Relaxed crystal structures

Ta2Mn (I4/mmm), relaxed in r2SCAN:
{"group": "I4/mmm", "cell": {"a": 3.091, "c": 9.731}, "sites": [["Ta", "4e", 0, 0, 0.3452], ["Mn", "2a", 0, 0, 0]]}
